Relaxed point defects in Li2Si2GaInTe2Se6 (P1)

Each is one defect in a periodic cell, named by the atoms that it adds and removes. Nearby atoms may have rearranged, and its site needn't be the most stable one. Unless it was free, the lattice is the bulk crystal's, which may come from another functional.

Ga in place of one Se atom (Ga5In4Li8Se23Si8Te8, charge +3), relaxed in r2SCAN+rVV10:
56
Lattice="11.8831 0.0019 0.0007 5.6276 -0.0232 10.6562 5.9256 -11.5451 0.0006" pbc="T T T"
Si 8.932 -8.492 0.086
Si 14.87 -8.533 0.079
Li 11.882 -5.768 0.129
Si 9.113 -2.798 0.051
Si 3.118 -2.733 0.121
Te 7.548 -4.27 1.447
Se 4.337 -1.314 1.442
Te 13.516 -10.067 1.518
Se 16.162 -7.233 1.509
Se 10.237 -1.411 1.464
Te 7.7 -10.106 1.637
Se 10.155 -7.141 1.554
Te 13.684 -4.283 1.618
Ga 17.368 -9.097 2.344
Ga 11.849 -2.752 2.656
Ga 5.905 -2.632 2.719
Ga 11.774 -8.593 2.783
Ga 8.423 -6.005 3.513
Se 4.667 -4.45 3.836
Se 13.127 -6.938 3.939
Se 16.241 -10.344 4.015
Se 10.444 -10.234 3.954
Se 10.435 -4.33 4.039
Se 13.173 -1.194 3.972
Se 7.303 -1.126 3.967
Li 8.737 -8.807 5.118
Li 14.724 -2.922 5.121
Li 14.706 -8.587 5.174
Si 17.764 -11.469 5.333
Si 11.854 -11.408 5.319
Si 11.816 -5.686 5.325
Li 8.861 -2.674 5.252
Si 5.933 -5.297 5.466
Se 18.93 -9.971 6.594
Se 13.015 -9.941 6.616
Se 13.048 -4.253 6.589
Te 10.417 -7.24 6.693
Te 16.721 -7.166 6.669
Se 7.213 -3.984 6.716
Te 4.638 -1.463 6.75
Te 10.635 -1.448 6.914
In 20.542 -11.457 8.034
In 14.673 -5.697 8.026
In 14.609 -11.385 8.077
In 8.675 -5.644 8.16
Se 13.166 -7.382 9.363
Se 19.074 -7.348 9.447
Se 16.153 -4.065 9.437
Se 13.259 -1.702 9.395
Se 7.296 -1.621 9.425
Se 10.071 -9.762 9.451
Se 16.047 -9.668 9.469
Se 10.172 -3.999 9.491
Li 11.564 -0.061 10.543
Li 11.474 -5.912 10.621
Li 17.476 -0.093 10.607

Ga in place of one Se atom (Ga5In4Li8Se23Si8Te8, charge +5), loosely relaxed in r2SCAN+rVV10:
56
Lattice="11.8831 0.0019 0.0007 5.6276 -0.0232 10.6562 5.9256 -11.5451 0.0006" pbc="T T T"
Li 12.002 -5.735 0.021
Si 8.919 -8.51 0.137
Si 14.965 -8.516 0.058
Li 5.829 -5.911 0.06
Si 3.234 -2.8 0.051
Si 9.177 -2.767 0.091
Se 4.444 -1.407 1.409
Se 10.306 -1.334 1.45
Te 13.63 -10.109 1.458
Se 10.386 -7.188 1.498
Te 13.755 -4.283 1.539
Se 16.147 -7.217 1.575
Te 7.558 -4.287 1.58
Te 7.72 -10.069 1.748
Ga 17.333 -9.095 2.405
Ga 12.131 -2.524 2.488
Ga 11.987 -8.668 2.824
Ga 5.868 -2.618 2.931
Ga 9.249 -5.677 3.112
Se 10.619 -10.319 3.878
Se 13.277 -6.941 3.94
Se 4.507 -4.402 3.968
Se 10.781 -4.027 3.967
Se 16.213 -10.37 4.051
Se 7.388 -1.159 4.054
Se 13.312 -1.105 4.064
Li 8.444 -9.526 4.645
Si 11.858 -5.719 5.189
Li 14.731 -8.631 5.29
Li 8.884 -2.723 5.324
Si 17.746 -11.471 5.375
Si 11.916 -11.427 5.382
Li 14.575 -2.914 5.404
Te 9.581 -6.911 5.609
Si 17.448 -5.096 5.777
Se 18.875 -9.945 6.641
Se 12.997 -9.917 6.691
Te 16.654 -7.155 6.83
Se 12.816 -4.438 6.775
Se 7.084 -3.881 6.791
Te 4.623 -1.395 6.844
Te 10.643 -1.442 6.969
In 14.627 -11.354 8.121
In 20.534 -11.367 8.103
In 8.563 -5.623 8.104
In 14.593 -5.751 8.175
Se 10.168 -9.636 9.359
Se 19.117 -7.41 9.394
Se 10.253 -4.098 9.366
Se 13.278 -1.737 9.443
Se 16.063 -9.639 9.534
Se 13.099 -7.42 9.48
Se 16.138 -4.092 9.467
Se 7.376 -1.621 9.469
Li 11.603 -0.07 10.545
Li 5.606 -0.026 10.495

Ga in place of one Se atom (Ga5In4Li8Se23Si8Te8, charge -1), relaxed in r2SCAN+rVV10:
56
Lattice="11.8831 0.0019 0.0007 5.6276 -0.0232 10.6562 5.9256 -11.5451 0.0006" pbc="T T T"
Li 11.888 -11.527 0.081
Si 9.011 -8.595 0.124
Si 14.803 -8.394 0.066
Si 8.979 -2.693 0.07
Li 11.224 -5.444 0.6
Se 16.245 -7.162 1.426
Te 13.704 -4.331 1.411
Se 10.312 -1.376 1.409
Te 7.594 -10.149 1.48
Te 7.649 -4.271 1.505
Se 4.326 -1.381 1.462
Te 13.661 -10.105 1.606
Se 10.063 -7.335 1.711
Ga 11.907 -2.793 2.621
Ga 11.846 -8.658 2.746
Ga 5.901 -8.533 2.668
Ga 5.86 -2.79 2.718
Se 10.557 -4.421 3.824
Se 16.44 -10.175 3.899
Se 13.209 -6.984 3.907
Se 7.267 -6.946 3.931
Se 4.501 -4.436 3.882
Se 7.257 -1.209 3.938
Se 13.251 -1.21 3.906
Se 10.469 -10.24 3.996
Li 8.884 -2.891 5.031
Li 8.87 -8.58 5.147
Si 17.822 -11.407 5.217
Li 14.779 -8.636 5.155
Si 11.88 -5.668 5.249
Si 5.952 -5.584 5.238
Li 14.794 -2.888 5.154
Si 11.872 -11.459 5.303
Se 7.204 -4.133 6.397
Se 19.056 -9.982 6.502
Se 13.129 -4.241 6.536
Se 13.085 -9.991 6.569
Te 10.64 -1.45 6.689
Te 16.625 -7.193 6.77
Te 10.549 -7.109 6.77
Te 4.685 -1.486 6.804
In 14.692 -11.434 8.021
In 20.588 -11.422 8.03
In 14.665 -5.712 8.052
In 8.442 -5.722 8.205
Se 10.204 -3.914 9.279
Se 10.026 -9.692 9.403
Se 13.242 -7.416 9.433
Se 7.341 -1.584 9.396
Se 13.182 -1.548 9.398
Se 16.125 -9.753 9.451
Se 16.032 -3.96 9.451
Ga 18.605 -6.843 9.931
Li 11.482 -11.545 10.511
Li 11.496 -5.787 10.546
Si 8.835 -2.77 10.65

Ga in place of one Se atom (Ga5In4Li8Se23Si8Te8, charge -3), relaxed in r2SCAN+rVV10:
56
Lattice="11.8831 0.0019 0.0007 5.6276 -0.0232 10.6562 5.9256 -11.5451 0.0006" pbc="T T T"
Si 15.028 -8.458 0.004
Li 5.905 -5.819 0.015
Li 11.715 0.002 0.02
Si 9.058 -8.596 0.119
Si 3.125 -2.742 0.099
Si 8.989 -3.041 0.301
Te 13.591 -10.036 1.374
Se 10.338 -7.19 1.42
Se 16.132 -7.091 1.404
Te 7.654 -10.082 1.491
Te 13.642 -4.289 1.543
Se 4.396 -1.411 1.452
Se 10.217 -1.561 1.574
Te 7.572 -4.623 1.877
Ga 11.9 -8.568 2.664
Ga 5.839 -2.855 2.811
Ga 11.891 -2.785 2.796
Ga 5.993 -8.313 2.855
Se 16.332 -10.223 3.577
Se 10.587 -10.24 3.84
Se 13.222 -6.95 3.96
Ga 7.655 -6.841 4.006
Se 10.523 -4.404 4.026
Se 7.282 -1.232 3.957
Se 13.243 -1.147 3.964
Se 4.406 -4.238 4.144
Si 17.778 -11.15 5.027
Li 14.882 -8.672 5.008
Li 9.256 -8.593 5.034
Si 11.883 -11.448 5.301
Si 11.905 -5.649 5.344
Si 5.991 -5.52 5.264
Li 8.805 -2.844 5.293
Li 14.733 -2.675 5.422
Se 19.015 -9.466 5.889
Se 13.167 -9.946 6.466
Te 16.501 -7.148 6.691
Se 13.05 -4.19 6.664
Te 10.736 -1.222 6.679
Se 7.03 -4.027 6.757
Te 10.683 -7.203 6.889
Te 4.54 -1.141 6.907
In 14.636 -11.417 8.031
In 8.65 -5.605 7.987
In 19.924 -11.138 8.058
In 14.649 -5.704 8.094
Se 19.154 -7.395 9.292
Se 16.115 -9.785 9.415
Se 10.112 -9.745 9.375
Se 10.148 -3.977 9.414
Se 7.308 -1.573 9.449
Se 13.239 -7.412 9.477
Se 16.105 -4.143 9.588
Se 13.288 -1.89 9.651
Li 17.596 -5.899 10.636
Li 11.629 -0.168 10.55

Ga in place of one Se atom (Ga5In4Li8Se23Si8Te8, charge +2, atomic moments summing to 0.6 μB), relaxed in r2SCAN+rVV10:
56
Lattice="11.8831 0.0019 0.0007 5.6276 -0.0232 10.6562 5.9256 -11.5451 0.0006" pbc="T T T"
Si 3.112 -2.797 0.003
Si 8.968 -2.67 0.01
Li 5.903 -0.081 0.019
Si 14.957 -8.573 0.339
Se 10.999 -7.347 0.938
Li 10.284 -5.032 1.353
Te 13.635 -4.425 1.427
Te 7.557 -4.234 1.4
Se 4.249 -1.44 1.448
Se 10.276 -1.378 1.414
Te 7.897 -9.953 1.483
Se 16.279 -7.167 1.545
Te 13.688 -10.259 1.665
Ga 6.066 -8.512 2.711
Ga 5.809 -2.786 2.726
Ga 11.836 -2.776 2.672
Ga 11.979 -8.668 2.843
Se 16.537 -10.148 3.836
Se 13.278 -1.207 3.824
Se 10.434 -10.159 3.929
Se 7.372 -6.861 3.91
Se 4.493 -4.437 3.907
Se 10.493 -4.439 3.892
Se 7.194 -1.161 3.908
Se 13.234 -6.981 4.036
Li 8.784 -2.874 5.033
Si 17.837 -11.45 5.179
Li 14.87 -8.695 5.211
Li 8.813 -8.596 5.17
Si 5.959 -5.599 5.226
Li 14.743 -2.879 5.172
Si 11.816 -11.395 5.29
Si 11.836 -5.68 5.324
Se 19.021 -9.993 6.476
Se 7.082 -4.095 6.493
Se 13.068 -9.982 6.561
Se 13.064 -4.224 6.579
Te 10.622 -1.518 6.601
Te 16.705 -7.207 6.792
Te 4.637 -1.42 6.786
Te 10.498 -7.192 6.856
In 8.696 -0.022 7.924
In 20.552 -11.376 8.033
In 14.751 -5.63 7.981
In 8.432 -5.64 8.07
Se 16.189 -9.923 9.226
Se 10.11 -4.035 9.328
Se 13.174 -1.552 9.33
Se 10.01 -9.597 9.425
Se 13.385 -7.383 9.354
Se 7.262 -1.644 9.392
Se 16.08 -4.005 9.547
Ga 18.939 -6.719 10.328
Si 14.878 -8.604 10.52
Li 11.51 -5.905 10.497
Li 11.598 -11.489 10.616

Ga in place of one Se atom (Ga5In4Li8Se23Si8Te8, charge +4, atomic moments summing to 0.6 μB), loosely relaxed in r2SCAN+rVV10:
56
Lattice="11.8831 0.0019 0.0007 5.6276 -0.0232 10.6562 5.9256 -11.5451 0.0006" pbc="T T T"
Li 5.871 -5.869 0.049
Li 11.957 -5.711 0.048
Si 8.958 -8.504 0.122
Si 14.944 -8.508 0.062
Si 3.182 -2.766 0.082
Si 9.13 -2.743 0.068
Se 4.394 -1.367 1.433
Se 10.291 -1.353 1.447
Te 13.622 -10.089 1.479
Se 10.332 -7.172 1.5
Se 16.169 -7.201 1.545
Te 7.578 -4.244 1.516
Te 13.721 -4.275 1.574
Te 7.723 -10.066 1.724
Ga 17.358 -9.064 2.394
Ga 11.977 -2.648 2.579
Ga 11.948 -8.615 2.781
Ga 5.911 -2.621 2.831
Ga 8.911 -5.966 3.336
Se 10.594 -10.275 3.867
Se 13.247 -6.919 3.941
Se 4.568 -4.406 3.927
Se 16.231 -10.325 4.043
Se 10.601 -4.212 3.987
Se 13.243 -1.157 4.023
Se 7.38 -1.144 4.016
Li 8.45 -9.336 4.595
Si 17.754 -11.466 5.348
Si 11.911 -11.41 5.339
Li 14.719 -8.595 5.252
Si 11.856 -5.706 5.26
Li 14.634 -2.9 5.313
Li 8.89 -2.716 5.275
Si 17.514 -5.125 5.721
Te 10.01 -7.187 6.158
Se 18.925 -9.943 6.58
Se 13.005 -9.915 6.659
Se 12.921 -4.344 6.715
Se 7.177 -3.96 6.742
Te 16.656 -7.149 6.8
Te 4.647 -1.4 6.799
Te 10.637 -1.427 6.939
In 14.61 -11.368 8.102
In 20.568 -11.364 8.065
In 8.664 -5.666 8.131
In 14.605 -5.714 8.154
Se 10.163 -9.644 9.382
Se 19.105 -7.371 9.432
Se 10.23 -4.051 9.427
Se 13.273 -1.661 9.408
Se 16.065 -9.664 9.501
Se 13.129 -7.411 9.457
Se 16.131 -4.048 9.45
Se 7.335 -1.617 9.455
Li 5.613 -0.04 10.546
Li 11.59 -0.056 10.569

Ga in place of one Te atom (Ga5In4Li8Se24Si8Te7, charge +1), loosely relaxed in r2SCAN+rVV10:
56
Lattice="11.8831 0.0019 0.0007 5.6276 -0.0232 10.6562 5.9256 -11.5451 0.0006" pbc="T T T"
Li 11.885 -11.533 0.026
Si 9.064 -8.503 0.137
Si 14.969 -8.523 0.132
Li 5.976 -5.686 0.097
Si 9.025 -2.694 0.157
Se 4.318 -1.407 1.355
Se 10.278 -7.085 1.477
Se 16.225 -7.133 1.462
Te 13.644 -4.265 1.489
Se 10.289 -1.296 1.465
Te 7.701 -10.065 1.584
Te 13.612 -10.071 1.607
Te 7.684 -4.173 1.703
Ga 11.903 -2.702 2.646
Ga 5.854 -8.538 2.701
Ga 11.968 -8.354 2.678
Ga 5.791 -2.701 2.777
Se 13.498 -6.867 3.816
Se 10.622 -4.395 3.843
Se 16.422 -10.191 3.951
Se 7.278 -6.976 3.986
Se 4.518 -4.395 3.988
Se 13.241 -1.179 4.025
Se 7.045 -0.944 3.99
Li 8.078 -9.49 4.409
Se 10.566 -9.412 4.517
Li 8.733 -2.902 4.976
Si 12.008 -5.719 5.096
Li 14.769 -8.668 5.199
Si 17.735 -11.477 5.327
Si 5.929 -5.633 5.305
Li 14.659 -2.947 5.301
Si 11.798 -11.227 5.5
Ga 10.383 -7.241 6.089
Se 18.904 -10.015 6.633
Se 7.226 -4.276 6.574
Se 12.927 -4.341 6.674
Te 10.502 -1.535 6.714
Se 13.112 -9.878 6.769
Te 16.549 -7.211 6.799
Te 4.616 -1.37 6.813
In 8.745 -6.016 7.9
In 14.691 -11.446 8.12
In 20.502 -11.415 8.136
In 14.657 -5.666 8.093
Se 10.117 -4.158 9.307
Se 10.125 -9.718 9.425
Se 7.3 -1.627 9.386
Se 16.118 -9.728 9.476
Se 19.116 -7.432 9.483
Se 13.228 -7.327 9.518
Se 16.052 -3.927 9.46
Se 13.174 -1.616 9.465
Li 11.572 -11.565 10.609
Li 17.506 -5.741 10.623
Si 8.756 -2.852 10.638

Ga in place of one Te atom (Ga5In4Li8Se24Si8Te7, charge +3), relaxed in r2SCAN+rVV10:
56
Lattice="11.8831 0.0019 0.0007 5.6276 -0.0232 10.6562 5.9256 -11.5451 0.0006" pbc="T T T"
Si 8.936 -8.541 0.027
Li 11.753 -5.814 0.045
Si 14.925 -8.48 0.137
Si 9.014 -2.695 0.059
Li 5.968 -5.817 0.248
Si 3.271 -2.811 0.251
Se 10.193 -1.184 1.316
Se 10.147 -7.18 1.435
Te 7.568 -10.055 1.47
Te 13.531 -10.064 1.499
Se 16.097 -7.128 1.54
Se 4.383 -1.33 1.535
Te 7.75 -4.202 1.626
Te 13.519 -4.249 1.699
Ga 11.682 -8.626 2.637
Ga 11.723 -2.505 2.578
Ga 17.677 -8.565 2.729
Ga 5.982 -2.68 2.78
Se 10.589 -4.402 3.629
Se 16.32 -10.188 3.943
Se 7.23 -6.955 3.888
Se 4.572 -4.319 3.91
Se 13.157 -1.075 3.913
Se 10.384 -10.214 3.997
Se 7.304 -1.064 4.015
Se 12.794 -7.316 4.433
Si 12.593 -5.108 4.384
Li 8.52 -8.83 5.013
Li 8.926 -2.88 4.968
Li 14.87 -2.653 5.106
Si 5.915 -5.628 5.214
Si 11.802 -11.398 5.332
Si 17.706 -11.401 5.288
Li 14.841 -8.656 5.271
Se 13.109 -4.086 6.33
Se 7.242 -4.164 6.396
Se 18.877 -9.98 6.641
Se 13.044 -9.99 6.687
Te 10.553 -1.52 6.724
Te 16.584 -7.155 6.779
Te 4.71 -1.444 6.88
Ga 11.215 -7.998 7.515
In 14.658 -5.53 7.906
In 20.479 -11.484 8.012
In 8.67 -0.05 8.124
In 8.326 -5.34 8.37
Se 13.147 -1.682 9.349
Se 10.055 -9.774 9.447
Se 15.983 -9.76 9.363
Se 19.098 -7.394 9.393
Se 13.173 -7.195 9.38
Se 16.079 -3.963 9.438
Se 10.253 -4.098 9.537
Se 7.345 -1.855 9.539
Li 5.661 -0.085 10.486
Li 11.539 -0.031 10.557

Ga in place of one Te atom (Ga5In4Li8Se24Si8Te7, charge +5), relaxed in r2SCAN+rVV10:
56
Lattice="11.8831 0.0019 0.0007 5.6276 -0.0232 10.6562 5.9256 -11.5451 0.0006" pbc="T T T"
Si 2.933 -2.722 0.008
Si 8.991 -2.744 0.03
Li 17.612 -11.497 0.087
Si 14.928 -8.443 0.059
Se 4.28 -6.967 1.326
Se 10.106 -7.177 1.447
Te 7.645 -4.33 1.433
Se 4.461 -1.432 1.363
Se 10.162 -1.389 1.483
Te 13.67 -10.012 1.578
Te 13.663 -4.278 1.601
Ga 11.873 -8.447 2.546
Ga 11.625 -2.986 2.484
Ga 6.024 -2.883 2.817
Ga 17.283 -8.09 3.076
Ga 3.275 -0.339 3.111
Se 16.436 -10.183 3.782
Se 7.246 -6.865 3.904
Se 13.131 -6.934 3.94
Se 10.363 -4.459 3.913
Se 4.527 -4.387 3.93
Se 7.256 -1.092 3.889
Se 10.406 -10.039 4.043
Se 13.127 -1.187 3.963
Li 14.618 -8.716 5.112
Li 8.792 -2.832 5.129
Li 14.642 -3.034 5.183
Si 11.827 -11.503 5.328
Si 17.809 -11.194 5.335
Li 8.663 -8.444 5.323
Si 11.773 -5.633 5.281
Si 5.936 -5.543 5.308
Se 12.927 -9.969 6.583
Se 12.908 -4.159 6.607
Se 7.097 -4.102 6.602
Se 18.972 -9.838 6.683
Te 16.492 -7.173 6.653
Te 4.524 -1.484 6.692
Te 10.655 -1.397 6.663
Te 10.569 -7.188 6.836
In 14.585 -11.466 7.913
In 14.648 -5.55 7.915
In 8.641 -5.602 8.046
In 20.572 -11.373 8.097
Se 13.302 -7.502 9.235
Se 16.211 -9.89 9.338
Se 19.095 -7.336 9.392
Se 16.083 -3.961 9.399
Se 10.064 -3.807 9.353
Se 13.194 -1.602 9.355
Se 10.154 -9.68 9.464
Se 7.186 -1.382 9.512
Si 15.09 -8.264 10.265
Li 11.583 -5.746 10.415
Li 17.702 -11.519 10.644
Li 17.502 -5.727 10.639

Ga in place of one Te atom (Ga5In4Li8Se24Si8Te7, charge -1), loosely relaxed in r2SCAN+rVV10:
56
Lattice="11.8831 0.0019 0.0007 5.6276 -0.0232 10.6562 5.9256 -11.5451 0.0006" pbc="T T T"
Li 5.877 -5.665 0.003
Si 3.11 -2.765 0.004
Si 9.056 -8.502 0.135
Si 14.927 -8.501 0.072
Si 9.027 -2.711 0.109
Se 16.223 -7.158 1.422
Se 4.317 -1.348 1.386
Se 10.278 -1.32 1.426
Te 13.615 -10.075 1.548
Se 10.296 -7.129 1.472
Te 13.609 -4.229 1.497
Te 7.688 -10.046 1.565
Te 7.66 -4.226 1.585
Ga 5.884 -8.528 2.705
Ga 11.919 -8.469 2.716
Ga 11.811 -2.755 2.707
Ga 5.823 -2.722 2.702
Se 13.311 -6.853 3.812
Se 16.418 -10.16 3.924
Se 4.483 -4.374 3.9
Se 10.507 -4.378 3.91
Se 13.217 -1.153 3.946
Se 7.226 -6.907 3.957
Se 7.171 -1.104 3.953
Se 10.473 -9.896 4.133
Li 14.71 -8.589 5.078
Li 8.722 -2.944 5.113
Li 14.623 -2.946 5.198
Si 17.782 -11.409 5.264
Si 11.796 -11.342 5.314
Li 8.651 -8.492 5.339
Si 11.752 -5.846 5.255
Si 5.878 -5.565 5.278
Se 13.097 -9.958 6.589
Se 18.925 -9.978 6.637
Se 12.918 -4.297 6.603
Se 7.093 -4.241 6.624
Te 16.473 -7.175 6.724
Te 10.578 -1.472 6.706
Te 4.614 -1.429 6.737
Ga 11.289 -7.46 7.185
In 8.926 -5.997 7.68
In 14.667 -11.443 8.047
In 14.614 -5.595 8.034
In 20.531 -11.447 8.067
Se 10.079 -4.032 9.323
Se 10.113 -9.773 9.423
Se 16.076 -9.717 9.418
Se 19.159 -7.35 9.431
Se 16.074 -3.95 9.447
Se 7.279 -1.571 9.385
Se 13.188 -1.625 9.411
Se 13.236 -7.292 9.499
Li 11.579 -11.552 10.639
Li 17.499 -11.543 10.631
Li 17.528 -5.793 10.627

Ga in place of one Te atom (Ga5In4Li8Se24Si8Te7, charge -3), loosely relaxed in r2SCAN+rVV10:
56
Lattice="11.8831 0.0019 0.0007 5.6276 -0.0232 10.6562 5.9256 -11.5451 0.0006" pbc="T T T"
Si 15.003 -8.47 0.115
Si 3.125 -2.736 0.062
Si 9.094 -2.725 0.064
Li 6.018 -0.06 0.067
Si 9.255 -9.046 0.508
Ga 7.524 -10.517 1.374
Se 10.32 -7.171 1.429
Se 10.231 -1.276 1.43
Se 16.277 -7.203 1.476
Te 7.681 -4.291 1.481
Te 13.575 -4.219 1.501
Se 4.331 -1.375 1.47
Te 13.604 -9.983 1.566
Ga 6.149 -8.776 2.594
Ga 11.876 -8.409 2.748
Ga 5.894 -2.812 2.694
Ga 11.821 -2.649 2.653
Se 10.464 -4.326 3.81
Se 10.471 -10.082 3.907
Se 7.229 -1.154 3.931
Se 13.172 -1.007 3.876
Se 16.306 -10.106 4.007
Se 7.212 -6.865 4.007
Se 13.248 -6.862 3.995
Se 4.54 -4.365 3.953
Li 14.759 -2.746 5.009
Li 8.781 -2.865 5.138
Li 8.772 -8.521 5.159
Si 11.901 -5.433 5.22
Si 11.832 -11.341 5.254
Si 17.685 -11.344 5.255
Li 14.803 -8.512 5.29
Si 5.867 -5.637 5.362
Se 13.12 -3.998 6.369
Se 18.929 -9.906 6.532
Se 13.04 -9.929 6.579
Se 7.111 -4.139 6.607
Te 10.66 -7.068 6.733
Te 4.605 -1.373 6.722
Te 10.561 -1.428 6.742
Te 16.358 -6.972 6.932
In 20.431 -11.402 8.006
In 8.708 -5.592 8.05
In 14.707 -11.292 8.096
In 13.994 -5.702 8.497
Se 7.381 -1.639 9.283
Se 10.043 -9.802 9.393
Se 19.193 -7.335 9.407
Se 16.081 -3.886 9.371
Se 13.204 -1.608 9.429
Se 16.336 -9.858 9.482
Se 10.205 -4.056 9.535
Se 13.098 -8.417 9.952
Li 17.468 -0.163 10.449
Li 17.425 -5.761 10.522
Li 11.823 -6.221 10.588

Ga in place of one Te atom (Ga5In4Li8Se24Si8Te7, charge +2, atomic moments summing to 0.6 μB), relaxed in r2SCAN+rVV10:
56
Lattice="11.8831 0.0019 0.0007 5.6276 -0.0232 10.6562 5.9256 -11.5451 0.0006" pbc="T T T"
Si 3.118 -2.826 0.014
Li 5.926 -0.001 0.034
Si 9.056 -8.511 0.134
Si 14.984 -8.515 0.116
Li 5.986 -5.696 0.147
Si 9.02 -2.69 0.162
Se 10.272 -7.06 1.446
Se 4.289 -1.404 1.389
Se 16.178 -7.118 1.493
Te 13.625 -4.31 1.476
Se 10.291 -1.318 1.49
Te 7.678 -10.067 1.572
Te 13.603 -10.051 1.59
Te 7.693 -4.169 1.726
Ga 11.949 -8.336 2.63
Ga 11.905 -2.735 2.641
Ga 5.831 -8.543 2.701
Ga 5.79 -2.693 2.784
Se 16.409 -10.212 3.934
Se 13.473 -6.882 3.897
Se 10.596 -4.451 3.862
Se 7.265 -6.995 3.98
Se 4.512 -4.382 4.002
Se 13.228 -1.223 4.031
Se 7.051 -0.92 3.968
Li 8.083 -9.555 4.349
Se 10.575 -9.433 4.47
Li 8.753 -2.844 4.908
Si 12.069 -5.61 5.125
Li 14.813 -8.708 5.246
Si 17.728 -11.49 5.316
Si 5.926 -5.645 5.287
Li 14.675 -2.935 5.34
Si 11.817 -11.227 5.5
Ga 10.404 -7.332 6.057
Se 7.266 -4.252 6.496
Se 18.918 -10.021 6.595
Te 10.487 -1.53 6.711
Se 13.097 -9.862 6.784
Te 16.573 -7.212 6.811
Se 12.918 -4.305 6.753
Te 4.637 -1.369 6.82
In 8.721 -5.853 7.969
In 14.671 -11.452 8.127
In 20.503 -11.41 8.125
In 14.677 -5.681 8.125
Se 10.169 -4.113 9.349
Se 10.14 -9.704 9.409
Se 19.15 -7.46 9.401
Se 7.292 -1.654 9.392
Se 16.108 -9.737 9.476
Se 13.218 -7.325 9.526
Se 16.051 -3.911 9.456
Se 13.177 -1.597 9.475
Li 17.511 -5.765 10.547
Li 5.636 -0.041 10.602

Ga in place of one Te atom (Ga5In4Li8Se24Si8Te7, charge +4, atomic moments summing to 0.6 μB), relaxed in r2SCAN+rVV10:
56
Lattice="11.8831 0.0019 0.0007 5.6276 -0.0232 10.6562 5.9256 -11.5451 0.0006" pbc="T T T"
Li 12.072 -11.531 0.011
Si 14.932 -8.442 0.041
Si 2.947 -2.704 0.023
Si 8.998 -2.743 0.007
Li 17.664 -11.482 0.172
Se 4.297 -6.97 1.303
Se 4.422 -1.397 1.307
Se 10.183 -7.122 1.441
Te 7.661 -4.329 1.423
Se 10.145 -1.394 1.465
Te 13.67 -9.988 1.559
Te 13.614 -4.25 1.582
Ga 11.907 -8.429 2.606
Ga 11.633 -2.911 2.585
Ga 5.96 -2.832 2.679
Ga 17.273 -8.112 3.064
Ga 3.575 -0.776 3.644
Se 16.383 -10.176 3.787
Se 7.233 -6.876 3.891
Se 10.356 -4.479 3.927
Se 4.525 -4.36 3.899
Se 12.989 -1.219 3.945
Se 7.232 -1.076 3.85
Se 10.463 -9.968 3.989
Se 13.177 -6.88 3.961
Li 14.652 -8.664 5.124
Li 8.753 -2.824 5.086
Li 14.515 -3.085 5.152
Si 11.878 -11.349 5.265
Si 17.734 -11.276 5.318
Li 8.688 -8.511 5.265
Si 11.764 -5.644 5.301
Si 5.926 -5.527 5.275
Se 12.996 -9.911 6.604
Se 18.946 -9.887 6.615
Se 7.083 -4.09 6.576
Te 4.525 -1.394 6.587
Te 16.505 -7.158 6.654
Se 12.863 -4.176 6.672
Te 10.561 -1.414 6.694
Te 10.546 -7.22 6.825
In 14.651 -5.553 7.923
In 14.568 -11.451 7.971
In 8.629 -5.604 8.01
In 20.545 -11.365 8.075
Se 13.342 -7.509 9.275
Se 10.032 -3.845 9.349
Se 13.195 -1.606 9.325
Se 16.236 -9.889 9.362
Se 19.101 -7.35 9.36
Se 16.096 -3.933 9.357
Se 10.15 -9.714 9.462
Se 7.159 -1.39 9.509
Si 15.141 -8.254 10.303
Li 11.593 -5.739 10.401
Li 17.532 -5.7 10.602

Ga in place of one Te atom (Ga5In4Li8Se24Si8Te7, charge -2, atomic moments summing to 0.5 μB), loosely relaxed in r2SCAN+rVV10:
56
Lattice="11.8831 0.0019 0.0007 5.6276 -0.0232 10.6562 5.9256 -11.5451 0.0006" pbc="T T T"
Si 9.109 -2.728 0.045
Si 14.954 -8.483 0.095
Si 3.126 -2.718 0.093
Li 6.015 -0.078 0.054
Si 9.305 -9.019 0.391
Se 10.312 -7.222 1.44
Se 16.254 -7.2 1.446
Se 10.244 -1.287 1.432
Te 7.697 -4.294 1.466
Te 13.589 -4.227 1.508
Se 4.356 -1.378 1.492
Ga 7.629 -10.228 1.604
Te 13.599 -10.018 1.558
Ga 11.821 -2.675 2.647
Ga 5.958 -8.728 2.677
Ga 5.924 -2.819 2.696
Ga 11.888 -8.452 2.767
Se 10.469 -4.364 3.788
Se 13.181 -0.99 3.824
Se 4.558 -4.39 3.918
Se 7.246 -1.152 3.933
Se 10.476 -10.084 3.951
Se 16.266 -10.13 4.019
Se 7.189 -6.945 3.979
Se 13.247 -6.88 3.985
Li 14.786 -2.751 4.959
Li 8.808 -2.877 5.089
Si 17.706 -11.361 5.242
Li 8.789 -8.526 5.206
Si 11.909 -5.444 5.215
Si 11.836 -11.373 5.272
Li 14.778 -8.505 5.311
Si 5.86 -5.656 5.343
Se 13.144 -3.995 6.338
Se 18.93 -9.931 6.538
Se 7.146 -4.161 6.548
Se 13.042 -9.952 6.595
Te 10.679 -7.07 6.749
Te 10.591 -1.467 6.718
Te 4.616 -1.413 6.726
Te 16.367 -6.981 6.921
In 20.441 -11.451 7.988
In 14.716 -11.358 8.044
In 8.702 -5.601 8.044
In 14.006 -5.692 8.452
Se 16.342 -9.87 9.419
Se 10.006 -9.78 9.361
Se 19.161 -7.32 9.405
Se 16.086 -3.904 9.356
Se 13.2 -1.625 9.423
Se 7.351 -1.518 9.429
Se 10.174 -4.011 9.502
Se 13.034 -8.453 10.034
Li 11.497 -11.53 10.55
Li 11.811 -6.167 10.55
Li 17.415 -5.747 10.552
